Relaxed structures: GaAs0.4375Sb0.5625/In0.5Ga0.5As0.5Sb0.5 on InP(001)

Each layer is strained to the substrate's lattice, and an alloy is one quasirandom cell.

A superlattice of the two layers (As21Ga36In12Sb27), relaxed in r2SCAN:
96
Lattice="8.3226 0 0 0 8.3226 0 0 0 36.6643" pbc="T T T"
Ga 8.28 4.135 0.615
Ga 4.178 4.212 0.644
Ga 4.063 8.302 0.728
Ga 0.09 0.02 0.757
Sb 2.055 4.136 2.144
As 2.075 0.031 2.196
Sb 6.242 0.008 2.235
Sb 6.248 4.152 2.24
Ga 2.066 6.327 3.582
Ga 2.029 2.007 3.679
Ga 6.331 2.074 3.834
Ga 6.245 6.245 3.784
As 0.074 2.065 5.191
Sb 0.065 6.254 5.243
Sb 4.087 6.251 5.239
Sb 4.122 2.069 5.258
Ga 0.106 0.116 6.692
Ga 0.115 4.042 6.678
Ga 4.039 4.162 6.807
Ga 4.05 8.319 6.82
As 2.037 0.032 8.211
Sb 6.279 0.033 8.195
As 2.037 4.127 8.215
Sb 6.276 4.131 8.204
Ga 1.987 6.244 9.538
Ga 2.07 2.077 9.63
Ga 6.373 6.258 9.711
Ga 6.249 2.066 9.803
As 0.052 2.07 11.083
As 4.11 2.053 11.067
As 0.071 6.258 11.083
Sb 4.13 6.258 11.082
Ga 0.049 4.162 12.412
Ga 0.105 0.008 12.482
Ga 4.134 4.037 12.483
Ga 4.055 0.113 12.582
As 2.045 0.048 14.007
Sb 6.277 0.045 14
Sb 2.071 4.14 14.04
Sb 6.271 4.113 13.966
Ga 2.102 6.366 15.428
Ga 1.981 1.985 15.539
Ga 6.224 6.229 15.471
Ga 6.374 2.092 15.624
Sb 4.151 2.042 17.031
As 0.043 2.106 17.05
Sb 0.012 6.21 16.974
Sb 4.156 6.286 17.048
Ga 0.092 4.087 18.487
Ga 4.082 4.151 18.543
Ga 4.182 0.017 18.669
In 8.294 0.054 18.686
As 2.081 4.164 19.932
Sb 6.254 4.096 20.028
As 2.199 8.302 20.076
As 6.117 0.058 20.168
In 2.132 2.118 21.547
Ga 6.176 2.012 21.608
In 2.164 6.188 21.612
In 6.162 6.295 21.745
Sb 8.24 2.012 23.168
Sb 4.233 2.161 23.322
As 4.121 6.175 23.366
Sb 0.05 6.287 23.365
Ga 4.197 4.263 24.86
In 8.26 4.08 24.966
In 4.117 8.245 24.96
In 0.088 0.071 25.129
Sb 2.202 4.082 26.513
As 2.158 0.069 26.678
Sb 6.096 4.203 26.654
Sb 6.206 8.288 26.777
Ga 2.238 2.023 28.115
Ga 6.083 2.119 28.219
In 2.104 6.28 28.207
Ga 6.206 6.203 28.335
Sb 0.028 2.163 29.556
As 4.128 2.064 29.691
As 8.247 6.167 29.679
As 4.227 6.261 29.776
Ga 4.179 0.023 31.134
Ga 4.108 4.145 31.061
Ga 0.06 4.235 31.144
In 8.275 8.266 31.218
As 2.114 4.219 32.48
Sb 6.212 4.094 32.641
As 2.199 8.278 32.559
As 6.098 0.056 32.678
In 2.088 2.108 34.007
Ga 6.197 1.972 34.169
In 2.217 6.226 34.174
In 6.08 6.331 34.294
Sb 8.267 2.029 35.747
Sb 4.182 2.073 35.798
Sb 0.025 6.284 35.845
As 4.109 6.275 35.992
